Relaxed structures: Pnma SrCaSn(001) on Pa-3 FeS2(100)

2 cells of SrCaSn(001) on 3 of FeS2(100), with [010] along [010]; the film is strained by +4.8% and −4.0% in the plane and −0.9% along its normal. The learned potential PET-MAD placed the film on the substrate, for up to three pairs of terminations. DFT then relaxed up to 6 Å on each side of the interface, with the rest of the substrate held and the rest of the film rigid, and the same atoms of each slab alone.

The interface (20 Ca, 54 Fe, 108 S, 20 Sn and 20 Sr atoms), relaxed in r2SCAN+rVV10:
222
Lattice="5.3892 0 0 0 16.1676 0 0 0 60.48" pbc="T T F"
S 4.743 2.061 6.842
S 3.337 4.755 6.846
S 4.743 7.45 6.842
S 3.337 10.144 6.846
S 4.743 12.839 6.842
S 3.337 15.533 6.846
Fe 5.34 0.066 7.562
Fe 2.745 2.758 7.563
Fe 5.34 5.455 7.562
Fe 2.745 8.147 7.563
Fe 5.34 10.844 7.562
Fe 2.745 13.536 7.563
S 2.064 0.661 7.982
S 0.63 3.357 7.98
S 2.064 6.05 7.982
S 0.63 8.746 7.98
S 2.064 11.44 7.982
S 0.63 14.135 7.98
S 4.77 0.629 9.514
S 3.316 3.322 9.514
S 4.77 6.018 9.514
S 3.316 8.711 9.514
S 4.77 11.407 9.514
S 3.316 14.101 9.514
Fe 5.384 2.689 10.125
Fe 2.704 5.382 10.126
Fe 5.384 8.078 10.125
Fe 2.704 10.772 10.126
Fe 5.384 13.467 10.125
Fe 2.704 16.161 10.126
S 2.068 2.064 10.741
S 0.629 4.759 10.742
S 2.068 7.453 10.741
S 0.629 10.148 10.742
S 2.068 12.842 10.741
S 0.629 15.537 10.742
S 4.77 2.075 12.186
S 3.314 4.77 12.186
S 4.77 7.465 12.186
S 3.314 10.159 12.186
S 4.77 12.854 12.186
S 3.314 15.549 12.186
Fe 0 0 12.805
Fe 2.695 2.695 12.805
Fe 0 5.389 12.805
Fe 2.695 8.084 12.805
Fe 0 10.778 12.805
Fe 2.695 13.473 12.805
S 2.075 0.619 13.424
S 0.619 3.314 13.424
S 2.075 6.008 13.424
S 0.619 8.703 13.424
S 2.075 11.398 13.424
S 0.619 14.092 13.424
S 4.77 0.619 14.88
S 3.314 3.314 14.88
S 4.77 6.008 14.88
S 3.314 8.703 14.88
S 4.77 11.398 14.88
S 3.314 14.092 14.88
Fe 2.695 0 15.499
Fe 0 2.695 15.499
Fe 2.695 5.389 15.499
Fe 0 8.084 15.499
Fe 2.695 10.778 15.499
Fe 0 13.473 15.499
S 2.075 2.075 16.118
S 0.619 4.77 16.118
S 2.075 7.465 16.118
S 0.619 10.159 16.118
S 2.075 12.854 16.118
S 0.619 15.549 16.118
S 4.77 2.075 17.575
S 3.314 4.77 17.575
S 4.77 7.465 17.575
S 3.314 10.159 17.575
S 4.77 12.854 17.575
S 3.314 15.549 17.575
Fe 0 0 18.194
Fe 2.695 2.695 18.194
Fe 0 5.389 18.194
Fe 2.695 8.084 18.194
Fe 0 10.778 18.194
Fe 2.695 13.473 18.194
S 2.075 0.619 18.813
S 0.619 3.314 18.813
S 2.075 6.008 18.813
S 0.619 8.703 18.813
S 2.075 11.398 18.813
S 0.619 14.092 18.813
S 4.77 0.619 20.269
S 3.314 3.314 20.269
S 4.77 6.008 20.269
S 3.314 8.703 20.269
S 4.77 11.398 20.269
S 3.314 14.092 20.269
Fe 2.695 0 20.889
Fe 0 2.695 20.889
Fe 2.695 5.389 20.889
Fe 0 8.084 20.889
Fe 2.695 10.778 20.889
Fe 0 13.473 20.889
S 2.075 2.075 21.508
S 0.619 4.77 21.508
S 2.075 7.465 21.508
S 0.619 10.159 21.508
S 2.075 12.854 21.508
S 0.619 15.549 21.508
S 4.77 2.075 22.964
S 3.314 4.77 22.964
S 4.77 7.465 22.964
S 3.314 10.159 22.964
S 4.77 12.854 22.964
S 3.314 15.549 22.964
Fe 0 0 23.583
Fe 2.695 2.695 23.583
Fe 0 5.389 23.583
Fe 2.695 8.084 23.583
Fe 0 10.778 23.583
Fe 2.695 13.473 23.583
S 2.075 0.619 24.202
S 0.619 3.314 24.202
S 2.075 6.008 24.202
S 0.619 8.703 24.202
S 2.075 11.398 24.202
S 0.619 14.092 24.202
S 4.748 0.619 25.649
S 3.308 3.319 25.64
S 3.338 8.702 25.648
S 4.777 11.404 25.64
S 4.779 6.008 25.657
S 3.303 14.091 25.658
Fe 5.38 2.694 26.293
Fe 2.709 5.39 26.276
Fe 0.03 8.081 26.276
Fe 2.705 10.777 26.292
Fe 5.374 13.476 26.276
Fe 2.666 16.166 26.276
S 2.037 2.059 26.86
S 0.643 4.759 26.913
S 2.104 7.458 26.894
S 0.658 10.142 26.858
S 2.051 12.842 26.912
S 0.593 15.542 26.895
S 4.635 2.014 28.349
S 3.448 10.098 28.35
S 3.36 4.746 28.354
S 4.777 7.412 28.426
S 4.725 12.83 28.354
S 3.307 15.495 28.425
Fe 2.634 2.675 28.812
Fe 0.06 10.759 28.812
Fe 0.062 5.386 28.904
Fe 2.714 8.055 28.906
Fe 2.633 13.468 28.903
Fe 5.37 16.139 28.905
S 1.936 0.746 29.516
S 0.759 8.83 29.515
S 2.084 6.083 29.6
S 0.612 14.167 29.6
S 0.839 3.486 29.771
S 1.858 11.568 29.767
Sr 4.093 2.236 31.305
Sr 4.001 10.324 31.305
Sn 1.34 0.194 32.075
Ca 1.426 5.005 32.057
Sn 1.371 8.278 32.071
Ca 1.281 13.09 32.055
Ca 4.077 7.384 33.57
Ca 4.024 15.467 33.572
Sn 4.06 4.292 33.961
Sn 4.038 12.376 33.962
Sr 1.378 2.117 34.791
Sr 1.333 10.2 34.789
Sr 1.368 6.023 35.891
Sr 1.345 14.106 35.89
Sn 4.05 0.182 36.736
Sn 4.05 8.266 36.736
Ca 4.052 3.377 36.99
Ca 4.052 11.461 36.99
Ca 1.355 0.829 38.399
Ca 1.355 8.913 38.399
Sn 1.356 4.029 38.653
Sn 1.356 12.112 38.653
Sr 4.05 6.275 39.49
Sr 4.05 14.359 39.49
Sr 4.053 2.23 40.658
Sr 4.053 10.314 40.658
Sn 1.36 8.067 41.497
Sn 1.36 16.151 41.497
Ca 1.357 4.871 41.749
Ca 1.357 12.955 41.749
Ca 4.054 7.418 43.164
Ca 4.054 15.501 43.164
Sn 4.053 4.218 43.415
Sn 4.053 12.302 43.415
Sr 1.36 1.974 44.256
Sr 1.36 10.058 44.256
Sr 1.356 6.016 45.422
Sr 1.356 14.1 45.422
Sn 4.05 0.182 46.261
Sn 4.05 8.266 46.261
Ca 4.052 3.377 46.515
Ca 4.052 11.461 46.515
Ca 1.355 0.829 47.924
Ca 1.355 8.913 47.924
Sn 1.356 4.029 48.178
Sn 1.356 12.112 48.178
Sr 4.052 6.24 49.029
Sr 4.052 14.324 49.029
Sr 4.051 2.189 50.162
Sr 4.051 10.273 50.162
Sn 1.355 0.027 51.084
Sn 1.355 8.111 51.084
Ca 1.357 4.942 51.298
Ca 1.357 13.026 51.298
Ca 4.05 7.21 52.75
Ca 4.05 15.294 52.75
Sn 4.049 4.098 52.834
Sn 4.049 12.181 52.834
Sr 1.355 2.301 53.637
Sr 1.355 10.385 53.637

The strained slab of Pnma SrCaSn(001) alone (20 Ca, 20 Sn and 20 Sr atoms), relaxed in r2SCAN+rVV10:
60
Lattice="5.3892 0 0 0 16.1676 0 0 0 35.84" pbc="T T F"
Sr 4.058 1.881 6.747
Sr 4.059 9.97 6.739
Sn 1.364 0.077 7.542
Sn 1.364 8.17 7.537
Ca 1.356 5.06 7.627
Ca 1.356 13.131 7.631
Ca 4.057 7.321 9.08
Ca 4.057 15.393 9.081
Sn 4.053 4.154 9.292
Sn 4.054 12.23 9.295
Sr 1.364 1.993 10.213
Sr 1.365 10.077 10.217
Sr 1.367 6.024 11.347
Sr 1.366 14.109 11.348
Sn 4.058 0.151 12.199
Sn 4.058 8.235 12.199
Ca 4.06 3.346 12.453
Ca 4.06 11.429 12.453
Ca 1.363 0.798 13.862
Ca 1.363 8.882 13.862
Sn 1.364 3.997 14.116
Sn 1.364 12.081 14.116
Sr 4.058 6.244 14.953
Sr 4.058 14.328 14.953
Sr 4.061 2.199 16.121
Sr 4.061 10.283 16.121
Sn 1.368 8.036 16.96
Sn 1.368 16.12 16.96
Ca 1.365 4.84 17.212
Ca 1.365 12.924 17.212
Ca 4.062 7.386 18.628
Ca 4.062 15.47 18.628
Sn 4.061 4.187 18.878
Sn 4.061 12.271 18.878
Sr 1.368 1.942 19.719
Sr 1.368 10.026 19.719
Sr 1.364 5.985 20.885
Sr 1.364 14.069 20.885
Sn 4.058 0.151 21.724
Sn 4.058 8.235 21.724
Ca 4.06 3.346 21.978
Ca 4.06 11.429 21.978
Ca 1.363 0.798 23.387
Ca 1.363 8.882 23.387
Sn 1.364 3.997 23.641
Sn 1.364 12.081 23.641
Sr 4.06 6.209 24.492
Sr 4.06 14.293 24.492
Sr 4.059 2.158 25.625
Sr 4.059 10.242 25.625
Sn 1.363 8.08 26.547
Sn 1.363 16.163 26.547
Ca 1.365 4.911 26.762
Ca 1.365 12.995 26.762
Ca 4.058 7.179 28.213
Ca 4.058 15.263 28.213
Sn 4.057 4.066 28.298
Sn 4.057 12.15 28.298
Sr 1.363 2.27 29.101
Sr 1.363 10.354 29.101
